Relaxed structures from a DFT study of these cases:
- Cu on In's site with added H near the interface of amorphous Al2O3 on bixbyite In2O3(001)
- Cu on In's site near the interface of amorphous Al2O3 on bixbyite In2O3(001)

They can include metastable forms and reference structures, such as a clean host or a free molecule. Learned potentials proposed many of the starting structures, and made any amorphous part.

A periodic cell (Al44CuIn47O138, net moment 2 μB), relaxed in r2SCAN:
230
Lattice="10.1571 0 0 0 10.1571 0 0 0 26.5713" pbc="T T T"
O 6.49 4.03 0.128
O 1.967 4.521 0.261
O 3.888 9.483 0.345
In 2.686 7.778 0.947
In 7.884 2.701 1.12
In 0.094 4.966 1.083
In 7.612 7.764 1.14
In 0.222 9.841 1.064
In 2.716 2.796 1.234
In 5.299 0.581 1.252
In 5.359 5.442 1.258
O 9.325 1.249 2.101
O 1.209 6.446 2.139
O 6.321 9.105 2.137
O 4.211 4.042 2.233
O 4.018 6.802 2.332
O 1.73 9.179 2.411
O 3.673 1.349 2.549
O 8.749 4.141 2.486
O 6.806 6.346 2.527
O 9.085 8.666 2.468
O 6.515 1.748 2.631
O 1.38 3.642 2.68
In 7.84 0.129 3.333
In 2.669 5.253 3.319
In 9.991 2.679 3.691
In 0.494 7.771 3.653
In 5.535 7.766 3.675
In 4.929 2.689 3.772
In 2.675 0.164 3.996
In 7.804 5.231 4.068
O 1.363 1.712 4.843
O 6.457 3.684 4.845
O 9.121 6.818 4.812
O 4.019 8.733 4.757
O 8.759 1.274 4.886
O 3.673 4.149 4.916
O 1.744 6.365 4.88
O 6.809 9.194 4.862
O 6.337 6.444 5.247
O 1.263 9.12 5.214
O 4.114 1.342 5.284
O 9.223 4.038 5.266
In 0.172 0.504 6.246
In 2.703 2.713 6.237
In 7.795 2.701 6.247
In 0.175 5.592 6.226
In 2.69 7.784 6.219
In 7.776 7.785 6.226
In 5.246 9.972 6.215
In 5.241 4.906 6.262
O 6.358 1.362 7.194
O 1.282 4.053 7.215
O 4.113 6.447 7.203
O 9.205 9.125 7.199
O 3.661 9.211 7.545
O 1.731 1.295 7.595
O 6.832 4.127 7.585
O 8.75 6.357 7.574
O 1.355 6.825 7.644
O 6.429 8.754 7.633
O 9.128 1.751 7.683
O 4.041 3.672 7.691
In 7.774 0.159 8.426
In 2.682 5.255 8.448
In 0.519 2.727 8.794
In 5.592 2.703 8.789
In 9.966 7.746 8.791
In 4.89 7.796 8.761
In 2.688 0.159 9.107
In 7.817 5.233 9.136
O 6.449 6.816 9.844
O 4.023 1.735 9.925
O 1.333 8.755 9.883
O 6.819 1.283 9.959
O 9.203 3.695 9.983
O 1.67 4.199 10.013
O 3.665 6.381 9.956
O 8.73 9.167 9.951
O 6.394 4.057 10.319
O 4.088 9.143 10.322
O 1.257 1.349 10.354
O 9.253 6.346 10.384
In 5.194 0.529 11.331
In 2.661 2.693 11.318
In 7.808 2.726 11.311
Cu 0.127 4.844 11.3
In 5.25 5.598 11.278
In 2.659 7.782 11.278
In 7.753 7.755 11.307
In 0.123 9.983 11.316
O 4.126 4.025 12.145
O 6.285 9.125 12.228
O 1.162 6.345 12.265
O 9.172 1.365 12.384
O 6.419 1.822 12.643
O 1.276 3.665 12.639
O 8.803 4.198 12.596
O 6.773 6.364 12.614
O 3.995 6.858 12.678
O 9.098 8.76 12.657
O 1.677 9.137 12.657
O 3.596 1.303 12.832
In 2.675 5.25 13.319
In 7.665 0.12 13.434
In 0.4 7.673 13.782
In 4.898 2.734 13.852
In 9.984 2.749 13.891
In 5.488 7.743 13.926
In 7.865 5.316 14.134
In 2.542 0.048 14.27
O 3.731 4.219 14.768
O 8.899 6.982 14.872
O 6.956 8.957 14.887
O 4.139 9.033 14.997
O 1.051 1.421 15.055
O 6.699 3.576 15.07
O 8.664 1.124 15.196
O 5.781 1.241 15.2
O 6.071 6.142 15.244
O 2.076 6.295 15.198
O 9.317 4.158 15.325
O 1.08 8.9 15.425
Al 7.236 2.003 15.774
Al 7.99 8.079 15.947
Al 4.763 0.13 16.084
Al 10.12 0.178 16.075
Al 3.025 4.934 16.244
O 3.325 1.156 16.254
Al 6.029 4.746 16.256
O 1.573 3.875 16.407
Al 1.651 7.322 16.635
Al 1.902 2.094 16.705
Al 0.03 4.78 16.711
O 9.124 9.069 16.922
O 4.611 4.093 17.082
O 0.098 6.513 17.19
O 7.461 4.875 17.386
O 7.057 7.598 17.353
O 0.619 1.082 17.513
O 7.288 2.064 17.542
O 2.842 6.134 17.593
O 5.567 9.891 17.578
O 1.458 8.511 18.007
O 9.753 3.939 18.309
O 2.444 2.778 18.449
Al 7.993 3.466 18.407
Al 7.594 6.32 18.398
Al 9.861 8.139 18.354
Al 4.164 3.203 18.533
Al 5.851 8.293 18.57
Al 6.506 0.812 18.704
O 4.137 7.987 18.961
Al 0.758 0.707 19.253
Al 1.091 3.591 19.336
Al 2.597 8.717 19.335
O 5.008 1.818 19.364
Al 3.347 6.22 19.362
O 6.212 6.597 19.398
O 8.903 6.955 19.447
O 4.283 4.57 19.631
O 6.815 9.407 19.593
O 9.741 9.539 19.601
O 2.459 0.27 19.75
O 6.929 3.915 19.713
O 7.718 1.451 20.023
O 0.304 2.193 20.156
O 1.878 4.882 20.235
O 2.102 7.325 20.281
Al 5.942 5.32 20.59
Al 8.237 9.837 20.65
Al 3.935 1.019 20.759
Al 6.492 2.571 20.904
O 4.289 6.264 21.204
Al 8.57 6.786 21.25
Al 3.691 4.25 21.402
O 3.104 2.483 21.497
Al 9.27 2.273 21.551
Al 1.666 6.172 21.625
O 5.543 1.229 21.723
O 7.311 5.68 21.732
O 5.448 3.949 21.776
O 7.904 8.376 21.793
O 3.746 9.502 21.764
O 9.175 0.543 22.009
O 10.057 6.122 21.996
O 7.764 2.953 22.094
Al 3.998 7.724 22.185
O 0.155 3.393 22.493
O 2.498 4.684 22.678
Al 1.836 2.865 22.806
O 1.502 0.98 22.939
O 2.405 7.36 22.851
Al 6.947 4.244 23.076
Al 2.946 0.005 23.195
Al 6.953 8.301 23.339
Al 0.012 0.088 23.392
Al 9.969 4.959 23.396
Al 5.743 1.196 23.469
O 5.229 7.744 23.481
O 0.122 8.585 23.951
O 6.913 10.03 23.977
O 4.122 0.932 24.116
O 6.177 2.739 24.16
O 8.444 4.677 24.164
O 6.135 5.398 24.167
O 7.961 7.385 24.435
Al 1.768 7.714 24.532
O 1.666 3.162 24.59
O 0.865 5.884 24.557
O 2.513 9.359 24.652
O 9.503 1.068 24.776
Al 4.843 6.367 24.885
Al 2.338 4.879 25.146
O 4.12 4.593 25.299
Al 7.504 5.803 25.257
Al 7.937 0.363 25.373
O 3.147 6.82 25.442
Al 9.463 7.783 25.392
Al 0.482 2.262 25.57
Al 5.283 3.28 25.573
Al 3.246 0.482 25.745
O 6.034 6.742 26.287
O 0.892 8.085 26.323
O 8.624 9.158 26.306
O 4.236 2.017 26.431
O 1.608 1.181 26.523
O 6.958 1.181 26.522
O 8.804 6.348 26.541
O 9.602 3.232 26.56

A periodic cell (Al44CuIn47O138, net moment 2 μB), relaxed in HSE06:
230
Lattice="10.1571 0 0 0 10.1571 0 0 0 26.5713" pbc="T T T"
O 9.586 3.228 0.006
O 6.442 3.991 0.184
O 1.949 4.492 0.265
O 3.875 9.493 0.367
In 2.684 7.785 0.961
In 7.874 2.692 1.135
In 0.091 4.952 1.099
In 0.217 9.844 1.087
In 7.62 7.764 1.159
In 5.296 0.577 1.262
In 2.719 2.793 1.254
In 5.365 5.441 1.282
O 9.319 1.246 2.121
O 6.323 9.099 2.146
O 1.202 6.434 2.151
O 4.199 4.05 2.255
O 4.015 6.8 2.338
O 1.722 9.176 2.426
O 8.746 4.135 2.498
O 6.807 6.349 2.541
O 9.084 8.669 2.487
O 3.672 1.348 2.566
O 6.505 1.734 2.646
O 1.379 3.635 2.695
In 7.835 0.13 3.348
In 2.663 5.248 3.331
In 9.99 2.676 3.704
In 0.493 7.765 3.663
In 5.536 7.768 3.685
In 4.925 2.688 3.784
In 2.675 0.161 4.01
In 7.804 5.228 4.081
O 9.122 6.811 4.824
O 4.021 8.732 4.767
O 8.761 1.276 4.895
O 1.362 1.706 4.856
O 6.455 3.684 4.854
O 3.673 4.143 4.93
O 1.742 6.364 4.887
O 6.806 9.191 4.871
O 1.267 9.116 5.221
O 4.113 1.339 5.294
O 9.219 4.038 5.274
O 6.339 6.441 5.253
In 2.703 2.71 6.248
In 0.175 5.589 6.235
In 2.691 7.781 6.225
In 7.775 7.783 6.234
In 5.246 9.971 6.224
In 0.172 0.501 6.253
In 7.794 2.699 6.255
In 5.239 4.904 6.269
O 6.362 1.359 7.2
O 1.284 4.052 7.222
O 4.111 6.444 7.209
O 9.201 9.126 7.202
O 1.73 1.294 7.603
O 6.831 4.125 7.591
O 8.752 6.36 7.583
O 1.352 6.82 7.646
O 6.426 8.755 7.636
O 3.662 9.206 7.55
O 9.132 1.749 7.686
O 4.043 3.674 7.698
In 7.776 0.159 8.428
In 2.681 5.254 8.453
In 0.519 2.726 8.799
In 5.594 2.703 8.792
In 9.967 7.745 8.794
In 4.888 7.794 8.764
In 2.689 0.157 9.112
In 7.815 5.235 9.141
O 6.445 6.814 9.845
O 4.027 1.732 9.931
O 1.333 8.754 9.886
O 8.735 9.163 9.945
O 6.82 1.29 9.956
O 9.207 3.696 9.994
O 1.666 4.195 10.012
O 3.664 6.385 9.957
O 6.397 4.06 10.319
O 4.085 9.145 10.321
O 1.261 1.348 10.355
O 9.251 6.339 10.383
In 5.196 0.53 11.329
In 2.663 2.696 11.317
In 7.802 2.727 11.313
Cu 0.123 4.837 11.303
In 5.247 5.599 11.278
In 2.661 7.784 11.282
In 7.75 7.757 11.301
In 0.123 9.985 11.311
O 4.118 4.032 12.145
O 6.293 9.133 12.219
O 1.165 6.345 12.281
O 9.167 1.366 12.383
O 6.414 1.819 12.64
O 1.267 3.67 12.627
O 8.802 4.198 12.591
O 6.772 6.366 12.606
O 9.097 8.765 12.641
O 3.997 6.858 12.677
O 1.674 9.141 12.652
O 3.594 1.308 12.832
In 2.679 5.252 13.325
In 7.667 0.118 13.429
In 0.39 7.686 13.769
In 4.893 2.726 13.852
In 9.987 2.746 13.883
In 5.493 7.739 13.92
In 7.866 5.314 14.129
In 2.542 0.042 14.267
O 3.734 4.214 14.766
O 8.898 6.98 14.852
O 6.962 8.947 14.872
O 1.041 1.409 15.045
O 4.151 9.043 14.974
O 6.699 3.572 15.07
O 8.656 1.116 15.194
O 5.776 1.248 15.206
O 6.086 6.136 15.236
O 2.086 6.277 15.211
O 9.319 4.15 15.311
O 1.078 8.889 15.412
Al 7.234 2 15.777
Al 7.988 8.066 15.938
Al 4.761 0.128 16.079
Al 10.121 0.167 16.067
O 3.315 1.142 16.236
Al 6.025 4.741 16.25
Al 3.019 4.922 16.246
O 1.569 3.858 16.403
Al 1.637 7.293 16.641
Al 1.899 2.08 16.7
Al 0.025 4.764 16.703
O 9.125 9.056 16.909
O 4.608 4.092 17.084
O 0.081 6.495 17.179
O 7.45 4.874 17.389
O 7.056 7.597 17.352
O 0.625 1.065 17.507
O 7.284 2.061 17.547
O 2.827 6.115 17.602
O 5.557 9.892 17.579
O 1.448 8.487 18.009
O 9.745 3.929 18.301
Al 9.849 8.14 18.349
O 2.441 2.769 18.444
Al 7.984 3.467 18.407
Al 7.589 6.32 18.398
Al 4.159 3.203 18.536
Al 5.847 8.292 18.57
Al 6.495 0.813 18.71
O 4.131 7.977 18.955
Al 0.756 0.703 19.25
Al 1.087 3.585 19.327
Al 2.592 8.706 19.331
O 4.998 1.817 19.369
Al 3.333 6.208 19.367
O 6.212 6.598 19.4
O 8.898 6.956 19.445
O 4.282 4.567 19.634
O 6.81 9.409 19.59
O 9.732 9.541 19.592
O 6.928 3.91 19.718
O 2.453 0.256 19.75
O 7.708 1.447 20.035
O 0.296 2.19 20.146
O 1.875 4.884 20.217
O 2.108 7.323 20.292
Al 5.939 5.32 20.592
Al 8.234 9.836 20.648
Al 3.925 1.018 20.768
Al 6.483 2.574 20.913
O 4.282 6.259 21.206
Al 8.566 6.786 21.25
Al 3.687 4.248 21.398
Al 9.258 2.268 21.545
O 3.094 2.482 21.498
Al 1.669 6.166 21.628
O 5.528 1.236 21.733
O 7.308 5.68 21.731
O 5.444 3.952 21.779
O 7.898 8.376 21.793
O 3.739 9.505 21.776
O 9.181 0.539 22.007
O 10.057 6.122 21.993
O 7.755 2.949 22.104
Al 3.99 7.72 22.188
O 0.144 3.392 22.482
O 2.481 4.678 22.659
Al 1.822 2.867 22.801
O 2.405 7.353 22.86
O 1.501 0.982 22.953
Al 6.948 4.248 23.083
Al 2.946 0.008 23.208
Al 6.945 8.314 23.339
Al 0.01 0.095 23.402
Al 9.979 4.96 23.393
Al 5.735 1.207 23.477
O 5.229 7.739 23.479
O 0.128 8.594 23.968
O 6.906 10.04 23.983
O 4.118 0.935 24.131
O 6.169 2.744 24.175
O 8.449 4.702 24.159
O 6.141 5.399 24.181
O 7.961 7.419 24.443
Al 1.773 7.712 24.543
O 1.639 3.172 24.584
O 0.875 5.884 24.557
O 2.519 9.358 24.662
O 9.495 1.071 24.784
Al 4.839 6.355 24.9
Al 2.326 4.873 25.16
Al 7.513 5.843 25.242
O 4.107 4.591 25.286
Al 7.933 0.364 25.383
Al 9.467 7.805 25.408
O 3.148 6.82 25.466
Al 0.473 2.269 25.582
Al 5.268 3.279 25.586
Al 3.237 0.485 25.759
O 6.036 6.723 26.299
O 0.895 8.094 26.34
O 8.628 9.169 26.328
O 4.221 2.015 26.446
O 1.596 1.187 26.535
O 6.955 1.17 26.539
O 8.803 6.364 26.544

A periodic cell (Al44CuIn47O138, charge -1, net moment 1 μB), relaxed in HSE06:
230
Lattice="10.1571 0 0 0 10.1571 0 0 0 26.5713" pbc="T T T"
O 6.447 3.995 0.173
O 1.946 4.482 0.248
O 3.88 9.489 0.36
In 2.683 7.78 0.962
In 7.876 2.691 1.133
In 0.098 4.947 1.1
In 0.22 9.843 1.088
In 7.629 7.764 1.162
In 5.297 0.575 1.262
In 2.722 2.794 1.252
In 5.371 5.443 1.282
O 9.322 1.248 2.11
O 1.21 6.436 2.14
O 6.327 9.098 2.14
O 4.204 4.048 2.238
O 4.022 6.8 2.332
O 1.729 9.176 2.417
O 8.748 4.138 2.484
O 6.813 6.349 2.533
O 9.092 8.671 2.481
O 3.674 1.347 2.556
O 6.508 1.733 2.636
O 1.377 3.643 2.682
In 2.671 5.249 3.334
In 7.841 0.133 3.351
In 9.996 2.678 3.706
In 0.503 7.767 3.666
In 5.543 7.77 3.69
In 4.93 2.689 3.782
In 2.684 0.159 4.012
In 7.813 5.231 4.079
O 1.372 1.705 4.837
O 6.467 3.683 4.835
O 9.128 6.816 4.808
O 4.025 8.73 4.761
O 8.771 1.28 4.884
O 3.683 4.142 4.907
O 1.751 6.375 4.874
O 6.811 9.191 4.862
O 6.348 6.442 5.24
O 1.275 9.121 5.214
O 4.122 1.334 5.279
O 9.225 4.043 5.254
In 2.709 2.708 6.246
In 0.182 5.594 6.237
In 2.696 7.782 6.236
In 7.783 7.785 6.238
In 5.253 9.975 6.233
In 0.187 0.511 6.261
In 7.81 2.708 6.26
In 5.258 4.9 6.263
O 6.377 1.364 7.185
O 1.294 4.056 7.169
O 4.124 6.441 7.196
O 9.208 9.132 7.186
O 3.669 9.209 7.547
O 1.744 1.291 7.59
O 4.084 3.657 7.646
O 6.849 4.133 7.575
O 8.759 6.362 7.558
O 1.362 6.82 7.641
O 6.432 8.76 7.63
O 9.154 1.756 7.67
In 7.789 0.178 8.425
In 2.717 5.232 8.437
In 0.533 2.749 8.821
In 5.604 2.709 8.799
In 4.89 7.797 8.772
In 9.971 7.762 8.79
In 2.694 0.168 9.123
In 7.836 5.236 9.142
O 6.443 6.817 9.834
O 6.835 1.306 9.946
O 4.049 1.72 9.929
O 1.836 4.06 9.901
O 1.346 8.752 9.88
O 8.741 9.201 9.934
O 9.212 3.746 9.975
O 3.67 6.392 9.953
O 6.394 4.069 10.304
O 4.092 9.146 10.322
O 1.269 1.331 10.356
O 9.226 6.431 10.352
In 5.207 0.538 11.327
In 2.664 2.705 11.324
In 7.83 2.744 11.312
Cu 0.123 5.013 11.269
In 5.257 5.601 11.28
In 2.666 7.787 11.288
In 7.748 7.771 11.286
In 0.128 9.987 11.31
O 4.154 4.029 12.162
O 6.296 9.134 12.213
O 1.189 6.391 12.282
O 9.184 1.341 12.376
O 6.419 1.802 12.633
O 6.777 6.38 12.608
O 9.097 8.758 12.639
O 1.327 3.672 12.683
O 8.675 4.065 12.72
O 4.001 6.857 12.683
O 1.678 9.158 12.658
O 3.611 1.308 12.842
In 2.679 5.237 13.326
In 7.678 0.126 13.418
In 4.914 2.739 13.839
In 0.389 7.694 13.763
In 9.991 2.781 13.861
In 5.5 7.744 13.908
In 7.857 5.298 14.147
In 2.546 0.059 14.259
O 3.782 4.252 14.787
O 8.906 6.972 14.864
O 6.966 8.952 14.866
O 4.148 9.049 14.981
O 1.041 1.414 15.058
O 6.684 3.571 15.103
O 8.654 1.102 15.208
O 5.781 1.252 15.217
O 2.081 6.273 15.224
O 6.096 6.154 15.254
O 9.319 4.138 15.371
O 1.082 8.885 15.422
Al 7.243 2.003 15.78
Al 7.986 8.065 15.93
Al 4.761 0.136 16.079
Al 10.114 0.175 16.063
Al 6.002 4.747 16.248
Al 3.026 4.939 16.249
O 3.32 1.151 16.263
O 1.589 3.867 16.435
Al 1.639 7.317 16.629
Al 1.893 2.08 16.695
Al 0.044 4.776 16.719
O 9.126 9.054 16.911
O 4.602 4.101 17.109
O 0.094 6.509 17.204
O 7.43 4.886 17.401
O 7.055 7.614 17.358
O 0.618 1.07 17.512
O 7.295 2.061 17.56
O 2.841 6.137 17.609
O 5.554 9.9 17.587
O 1.453 8.502 18.014
O 9.746 3.948 18.324
Al 9.854 8.134 18.34
Al 7.982 3.486 18.396
Al 7.581 6.331 18.396
O 2.438 2.757 18.47
Al 4.15 3.2 18.541
Al 5.847 8.304 18.569
Al 6.502 0.818 18.709
O 4.137 7.989 18.976
Al 0.757 0.7 19.246
Al 1.084 3.581 19.336
Al 2.591 8.707 19.335
O 5.004 1.822 19.382
Al 3.349 6.219 19.366
O 6.207 6.6 19.406
O 8.891 6.958 19.448
O 4.28 4.567 19.642
O 6.812 9.413 19.594
O 9.735 9.536 19.597
O 6.931 3.904 19.725
O 2.453 0.255 19.763
O 7.713 1.441 20.056
O 0.294 2.182 20.152
O 1.876 4.872 20.239
O 2.11 7.319 20.292
Al 5.938 5.311 20.588
Al 8.237 9.831 20.648
Al 3.923 1.019 20.768
Al 6.477 2.568 20.913
O 4.279 6.257 21.213
Al 8.561 6.782 21.245
Al 3.678 4.251 21.399
Al 9.242 2.259 21.534
O 3.092 2.481 21.505
Al 1.666 6.164 21.626
O 5.522 1.232 21.738
O 7.305 5.675 21.732
O 5.439 3.95 21.782
O 7.895 8.371 21.794
O 3.739 9.501 21.781
O 9.177 0.533 22.013
O 10.053 6.121 21.991
O 7.746 2.943 22.11
Al 3.987 7.719 22.188
O 0.134 3.386 22.477
O 2.479 4.676 22.674
Al 1.813 2.861 22.795
O 2.401 7.352 22.861
O 1.5 0.977 22.95
Al 6.942 4.247 23.08
Al 2.946 0.006 23.209
Al 6.943 8.31 23.338
Al 0.01 0.092 23.402
Al 9.972 4.955 23.388
Al 5.734 1.205 23.48
O 5.227 7.739 23.479
O 0.125 8.59 23.965
O 6.905 10.037 23.984
O 4.118 0.929 24.133
O 6.165 2.743 24.175
O 8.444 4.7 24.158
O 6.138 5.399 24.177
O 7.958 7.415 24.441
Al 1.77 7.71 24.544
O 1.636 3.161 24.577
O 0.869 5.879 24.552
O 2.515 9.356 24.662
O 9.496 1.066 24.784
Al 4.836 6.352 24.898
Al 2.323 4.864 25.142
Al 7.508 5.839 25.244
O 4.105 4.587 25.278
Al 7.933 0.361 25.382
Al 9.464 7.8 25.406
O 3.147 6.818 25.46
Al 0.474 2.265 25.581
Al 5.267 3.278 25.586
Al 3.237 0.483 25.759
O 6.033 6.722 26.293
O 0.894 8.089 26.333
O 8.628 9.166 26.324
O 4.222 2.013 26.441
O 1.598 1.183 26.531
O 6.955 1.171 26.533
O 8.802 6.362 26.541
O 9.585 3.227 26.567

A periodic cell (Al44CuIn47O138, charge +1, net moment 1 μB), relaxed in HSE06:
230
Lattice="10.1571 0 0 0 10.1571 0 0 0 26.5713" pbc="T T T"
O 9.657 3.192 0.015
O 6.669 4.082 0.116
O 2.101 4.508 0.147
O 3.88 9.347 0.354
In 0.199 4.922 1.024
In 2.618 7.737 1.023
In 0.211 9.805 1.093
In 7.955 2.7 1.196
In 2.767 2.777 1.196
In 5.333 5.406 1.202
In 7.64 7.717 1.194
In 5.25 0.49 1.326
O 9.321 1.222 2.11
O 1.212 6.403 2.14
O 6.339 9.07 2.149
O 4.262 3.986 2.213
O 4.006 6.744 2.319
O 1.709 9.145 2.438
O 8.823 4.142 2.503
O 6.778 6.297 2.517
O 9.095 8.643 2.489
O 3.667 1.31 2.571
O 6.522 1.702 2.611
O 1.418 3.619 2.615
In 2.693 5.212 3.331
In 7.852 0.113 3.369
In 10.034 2.685 3.708
In 0.5 7.737 3.686
In 5.54 7.723 3.691
In 4.948 2.66 3.784
In 2.679 0.144 4.029
In 7.819 5.211 4.069
O 1.383 1.709 4.848
O 6.477 3.663 4.84
O 9.126 6.797 4.822
O 4.029 8.707 4.75
O 8.788 1.274 4.882
O 3.695 4.121 4.906
O 1.754 6.344 4.872
O 6.813 9.168 4.863
O 6.357 6.421 5.244
O 1.277 9.108 5.224
O 4.128 1.322 5.289
O 9.242 4.029 5.27
In 0.185 5.578 6.247
In 2.705 7.767 6.228
In 7.786 7.772 6.242
In 5.26 9.959 6.228
In 0.185 0.499 6.261
In 2.724 2.7 6.257
In 7.814 2.694 6.258
In 5.259 4.892 6.269
O 6.378 1.354 7.191
O 1.305 4.046 7.221
O 4.127 6.435 7.203
O 9.21 9.122 7.197
O 3.673 9.201 7.542
O 1.744 1.29 7.596
O 6.849 4.123 7.586
O 8.766 6.356 7.583
O 1.363 6.815 7.64
O 6.438 8.748 7.632
O 9.149 1.748 7.683
O 4.062 3.67 7.685
In 7.786 0.158 8.429
In 2.698 5.253 8.457
In 0.529 2.731 8.804
In 5.611 2.705 8.794
In 9.98 7.746 8.798
In 4.897 7.795 8.768
In 2.701 0.162 9.112
In 7.824 5.241 9.147
O 6.458 6.822 9.848
O 6.836 1.299 9.949
O 4.035 1.745 9.93
O 1.344 8.762 9.881
O 8.747 9.168 9.944
O 9.219 3.708 9.998
O 1.677 4.203 10.012
O 3.675 6.392 9.957
O 6.404 4.07 10.319
O 4.095 9.156 10.316
O 1.271 1.357 10.35
O 9.262 6.348 10.386
In 5.205 0.544 11.323
In 2.667 2.711 11.319
In 7.817 2.743 11.315
Cu 0.135 4.856 11.312
In 5.261 5.614 11.286
In 2.668 7.798 11.281
In 7.758 7.768 11.307
In 0.13 9.998 11.309
O 4.121 4.054 12.152
O 6.299 9.15 12.213
O 1.174 6.363 12.285
O 9.182 1.386 12.385
O 6.42 1.839 12.625
O 1.284 3.692 12.642
O 8.818 4.218 12.606
O 6.781 6.382 12.617
O 9.102 8.78 12.644
O 1.678 9.161 12.648
O 4.003 6.882 12.68
O 3.593 1.341 12.837
In 2.687 5.277 13.338
In 7.675 0.144 13.417
In 4.904 2.771 13.827
In 0.397 7.705 13.774
In 9.992 2.778 13.896
In 5.486 7.773 13.92
In 7.883 5.34 14.146
In 2.525 0.083 14.257
O 3.804 4.301 14.788
O 8.913 7 14.879
O 6.955 8.983 14.856
O 6.713 3.613 15.049
O 4.141 9.107 14.978
O 1.048 1.453 15.07
O 8.657 1.146 15.189
O 5.774 1.313 15.186
O 2.07 6.311 15.216
O 6.1 6.186 15.253
O 9.343 4.175 15.352
O 1.076 8.931 15.406
Al 7.243 2.043 15.769
Al 7.971 8.095 15.919
Al 4.743 0.217 16.056
Al 10.114 0.2 16.074
Al 5.993 4.757 16.221
O 3.312 1.216 16.296
Al 3.053 4.989 16.26
O 1.609 3.922 16.447
Al 1.669 7.356 16.635
Al 1.881 2.132 16.739
Al 0.051 4.8 16.745
O 9.104 9.079 16.897
O 4.607 4.119 17.125
O 0.139 6.529 17.235
O 7.021 7.653 17.34
O 7.435 4.899 17.365
O 0.588 1.114 17.524
O 7.301 2.118 17.541
O 5.603 9.999 17.521
O 2.994 6.256 17.568
O 1.406 8.568 17.973
Al 9.809 8.134 18.312
Al 7.984 3.524 18.411
O 9.757 3.985 18.368
Al 7.435 6.329 18.372
O 2.391 2.818 18.518
Al 5.843 8.445 18.467
Al 4.113 3.242 18.567
Al 6.5 0.887 18.694
O 4.157 8.214 18.937
O 5.933 6.521 19.239
Al 0.705 0.719 19.259
Al 3.747 6.416 19.272
Al 2.546 8.755 19.274
O 4.977 1.853 19.377
O 8.742 6.964 19.42
Al 1.059 3.588 19.456
O 6.803 9.446 19.56
O 9.706 9.527 19.602
O 6.885 3.956 19.706
O 4.169 4.594 19.691
O 2.398 0.276 19.765
O 7.676 1.476 20.025
O 2.162 7.253 20.105
O 0.24 2.18 20.2
O 1.78 4.715 20.625
Al 5.859 5.303 20.597
Al 8.206 9.878 20.632
Al 3.891 1.018 20.755
Al 6.457 2.587 20.895
O 4.338 6.348 21.188
Al 8.456 6.813 21.22
Al 1.508 6.307 21.433
O 3.05 2.425 21.525
Al 3.576 4.221 21.469
Al 9.26 2.296 21.62
O 5.514 1.219 21.714
O 7.176 5.757 21.739
O 5.394 3.94 21.777
O 7.864 8.414 21.78
O 3.699 9.494 21.767
O 9.949 6.152 21.941
O 9.122 0.558 22.034
O 7.743 3.021 22.065
Al 3.947 7.737 22.171
O 0.165 3.385 22.594
O 2.309 7.306 22.726
Al 1.856 2.796 22.907
O 1.457 0.915 22.983
Al 6.821 4.226 23.084
O 2.775 4.455 23.056
Al 2.91 10.128 23.205
Al 6.968 8.336 23.33
Al 10.113 0.056 23.406
Al 5.694 1.164 23.447
Al 9.873 4.974 23.368
O 5.224 7.819 23.462
O 0.066 8.548 23.963
O 6.889 10.033 23.999
O 4.096 0.866 24.146
O 6.185 2.69 24.134
O 8.315 4.719 24.122
O 5.916 5.323 24.27
O 0.842 5.811 24.485
O 7.868 7.354 24.46
Al 1.722 7.584 24.476
O 2.548 9.21 24.618
O 1.698 2.995 24.678
O 9.47 1.034 24.803
Al 4.917 6.659 24.847
Al 2.443 4.766 24.93
O 3.189 6.612 25.213
Al 7.426 5.73 25.342
Al 7.892 0.393 25.394
Al 9.4 7.771 25.404
Al 0.491 2.164 25.609
O 4.283 4.298 25.563
Al 3.231 0.351 25.758
Al 5.566 2.955 25.752
O 6.013 6.784 26.306
O 0.893 7.995 26.3
O 8.579 9.177 26.336
O 6.866 1.357 26.428
O 4.27 1.854 26.5
O 8.786 6.335 26.541
O 1.603 1.054 26.55
